Relaxed structures: F-43m ZnSe(100) on Immm K2PtS2(011)

4 cells of ZnSe(100) on 3 of K2PtS2(011), with [01-1] along [31-1]; the film is strained by +3.5% and −4.1% in the plane and +0.6% along its normal. The learned potential PET-MAD placed the film on the substrate, for up to three pairs of terminations. DFT then relaxed up to 6 Å on each side of the interface, with the rest of the substrate held and the rest of the film rigid, and the same atoms of each slab alone.

The strained slab of F-43m ZnSe(100) alone (28 Se and 28 Zn atoms), relaxed in r2SCAN+rVV10:
56
Lattice="-5.4152 -5.8401 0 5.4152 -5.8401 0 0 0 30.72" pbc="T T F"
Zn -2.695 -5.257 6.632
Zn 2.72 -5.257 6.631
Se 1.176 -9.471 6.769
Se -1.151 -6.885 6.768
Se 4.263 -6.885 6.768
Se 1.177 -3.63 6.768
Zn -2.694 -8.178 8.222
Zn 2.721 -8.178 8.222
Zn 0.012 -11.098 8.256
Zn 0.013 -5.258 8.256
Se -1.358 -9.644 9.68
Se -4.034 -6.714 9.68
Se 1.382 -6.714 9.68
Se -1.358 -3.805 9.68
Zn 0.013 -8.18 11.087
Zn -2.695 -5.26 11.106
Zn 2.72 -5.26 11.106
Zn 0.012 -2.34 11.087
Se 1.364 -9.642 12.515
Se -1.343 -6.722 12.515
Se 4.072 -6.722 12.515
Se 1.364 -3.802 12.515
Zn 0.011 -11.102 13.935
Zn -2.697 -8.182 13.935
Zn 2.718 -8.182 13.935
Zn 0.011 -5.262 13.935
Se -1.343 -9.642 15.355
Se -4.051 -6.722 15.355
Se 1.364 -6.722 15.355
Se -1.343 -3.802 15.355
Zn 0.011 -8.182 16.776
Zn -2.697 -5.262 16.776
Zn 2.718 -5.262 16.776
Zn 0.011 -2.342 16.776
Se 1.364 -9.642 18.196
Se -1.343 -6.722 18.196
Se 4.072 -6.722 18.196
Se 1.364 -3.802 18.196
Zn 0.011 -11.102 19.616
Zn -2.697 -8.182 19.616
Zn 2.718 -8.182 19.616
Zn 0.011 -5.262 19.616
Se -1.332 -9.648 21.036
Se -4.07 -6.723 21.036
Se 1.345 -6.723 21.036
Se -1.332 -3.808 21.036
Zn 0.005 -8.183 22.489
Zn -2.705 -5.264 22.453
Zn 2.711 -5.264 22.453
Zn 0.005 -2.343 22.489
Se 1.547 -9.481 23.942
Se -1.534 -6.884 23.94
Se 3.881 -6.884 23.94
Se 1.547 -3.641 23.942
Zn 0.008 -11.104 24.066
Zn 0.008 -5.264 24.066

The interface (24 K, 12 Pt, 24 S, 28 Se and 28 Zn atoms), relaxed in r2SCAN+rVV10:
116
Lattice="-5.4152 -5.8401 0 5.4152 -5.8401 0 0 0 57.6" pbc="T T F"
K -0.001 -10.392 7.114
K -1.806 -4.552 7.114
K 1.804 -4.552 7.114
S -1.809 -7.822 7.48
S 1.802 -7.822 7.48
S -0.004 -1.982 7.48
Pt -3.616 -6.94 8.725
Pt -0.005 -6.94 8.725
Pt 3.605 -6.94 8.725
S -1.809 -6.007 9.949
S 1.801 -6.007 9.949
S -0.004 -0.167 9.949
K -1.806 -9.204 10.482
K 1.804 -9.204 10.482
K -0.001 -3.364 10.482
K -3.61 -6.247 12.602
K 0 -6.247 12.602
K 3.61 -6.247 12.602
S 0 -9.456 13.108
S -1.805 -3.615 13.108
S 1.805 -3.615 13.108
Pt -1.805 -8.528 14.331
Pt 1.805 -8.528 14.331
Pt 0 -2.688 14.331
S -3.61 -7.6 15.555
S 0 -7.6 15.555
S 3.61 -7.6 15.555
K 0 -10.809 16.061
K -1.805 -4.969 16.061
K 1.805 -4.969 16.061
K -1.805 -7.823 18.225
K 1.805 -7.823 18.225
K 0 -1.983 18.225
S -3.61 -5.192 18.731
S 0 -5.192 18.731
S 3.61 -5.192 18.731
Pt 0 -10.104 19.955
Pt -1.805 -4.264 19.955
Pt 1.805 -4.264 19.955
S -1.805 -9.176 21.178
S 1.805 -9.176 21.178
S 0 -3.336 21.178
K -3.61 -6.545 21.684
K 0 -6.545 21.684
K 3.61 -6.545 21.684
K -1.818 -3.576 23.848
K 1.81 -3.602 23.828
K 0.008 -9.413 23.855
S -1.797 -6.768 24.34
S -0.004 -0.926 24.327
S 1.802 -6.8 24.389
Pt 0.001 -5.86 25.601
Pt 3.612 -5.865 25.593
Pt -3.611 -5.849 25.565
S 0.009 -10.806 26.816
S -1.821 -4.955 26.817
S 1.813 -4.989 26.851
K 0.031 -2.422 27.116
K -1.835 -8.219 27.177
K 1.818 -8.193 27.47
Se -0.553 -8.22 30.163
Se -0.97 -2.122 30.157
Zn -1.734 -9.264 31.842
Zn 0.246 -1.122 31.835
Zn 0.328 -6.965 31.875
Zn -1.82 -3.424 31.851
Se -0.749 -5.19 33.139
Se 1.958 -2.275 33.149
Se 4.668 -5.194 33.192
Se 1.962 -8.118 33.269
Zn -2.132 -6.633 34.6
Zn 0.633 -3.755 34.604
Zn 0.611 -9.6 34.656
Zn 3.306 -6.629 34.654
Se -0.766 -8.104 36.03
Se -0.733 -2.284 36.031
Se -3.451 -5.202 36.061
Se 1.953 -5.187 36.061
Zn 0.604 -6.654 37.467
Zn -2.103 -3.734 37.467
Zn 3.312 -3.734 37.467
Zn 0.604 -0.814 37.467
Se 1.958 -8.114 38.887
Se -0.75 -5.194 38.887
Se 4.665 -5.194 38.887
Se 1.958 -2.274 38.887
Zn 0.604 -9.574 40.308
Zn -2.103 -6.654 40.308
Zn 3.312 -6.654 40.308
Zn 0.604 -3.734 40.308
Se -0.75 -8.114 41.728
Se -3.457 -5.194 41.728
Se 1.958 -5.194 41.728
Se -0.75 -2.274 41.728
Zn 0.604 -6.654 43.148
Zn -2.103 -3.734 43.148
Zn 3.312 -3.734 43.148
Zn 0.604 -0.814 43.148
Se 1.958 -8.114 44.568
Se -0.75 -5.194 44.568
Se 4.665 -5.194 44.568
Se 1.958 -2.274 44.568
Zn 0.596 -9.596 45.983
Zn -2.101 -6.628 45.982
Zn 3.314 -6.628 45.982
Zn 0.596 -3.756 45.983
Se -0.752 -8.112 47.385
Se -0.753 -2.272 47.385
Se -3.459 -5.193 47.453
Se 1.956 -5.193 47.453
Zn 0.945 -7.003 48.747
Zn -2.448 -3.379 48.746
Zn 2.967 -3.379 48.746
Zn 0.945 -1.163 48.747
Se 1.946 -8.122 50.475
Se 1.946 -2.281 50.475

The strained slab of F-43m ZnSe(100) alone (28 Se and 28 Zn atoms), relaxed in r2SCAN+rVV10:
56
Lattice="-5.4152 -5.8401 0 5.4152 -5.8401 0 0 0 33.6" pbc="T T F"
Se -0.75 -8.121 6.614
Se -0.75 -2.281 6.615
Zn -1.749 -9.215 8.359
Zn 0.251 -7.03 8.36
Zn -1.748 -3.376 8.36
Zn 0.25 -1.188 8.361
Se 1.958 -8.123 9.729
Se -0.75 -5.204 9.656
Se 4.665 -5.202 9.656
Se 1.958 -2.283 9.729
Zn 0.613 -9.614 11.125
Zn -2.112 -6.634 11.125
Zn 3.304 -6.634 11.125
Zn 0.613 -3.774 11.125
Se -0.75 -8.125 12.531
Se -0.75 -2.284 12.531
Se -3.457 -5.205 12.554
Se 1.958 -5.205 12.554
Zn 0.605 -6.666 13.959
Zn -2.103 -3.746 13.959
Zn 3.312 -3.746 13.959
Zn 0.605 -0.826 13.959
Se 1.959 -8.126 15.38
Se -0.749 -5.206 15.38
Se 4.666 -5.206 15.38
Se 1.959 -2.285 15.38
Zn 0.605 -9.586 16.8
Zn -2.103 -6.666 16.8
Zn 3.312 -6.666 16.8
Zn 0.605 -3.746 16.8
Se -0.749 -8.126 18.22
Se -3.457 -5.206 18.22
Se 1.959 -5.206 18.22
Se -0.749 -2.286 18.22
Zn 0.605 -6.666 19.64
Zn -2.103 -3.746 19.64
Zn 3.312 -3.746 19.64
Zn 0.605 -0.826 19.64
Se 1.959 -8.126 21.06
Se -0.749 -5.206 21.06
Se 4.666 -5.206 21.06
Se 1.959 -2.285 21.06
Zn 0.596 -9.607 22.475
Zn -2.1 -6.64 22.474
Zn 3.315 -6.64 22.474
Zn 0.596 -3.767 22.475
Se -0.752 -8.124 23.878
Se -3.459 -5.205 23.945
Se 1.957 -5.205 23.945
Se -0.752 -2.284 23.878
Zn 0.945 -7.015 25.239
Zn -2.447 -3.39 25.238
Zn 2.968 -3.39 25.238
Zn 0.945 -1.174 25.239
Se 1.947 -8.133 26.967
Se 1.947 -2.293 26.967
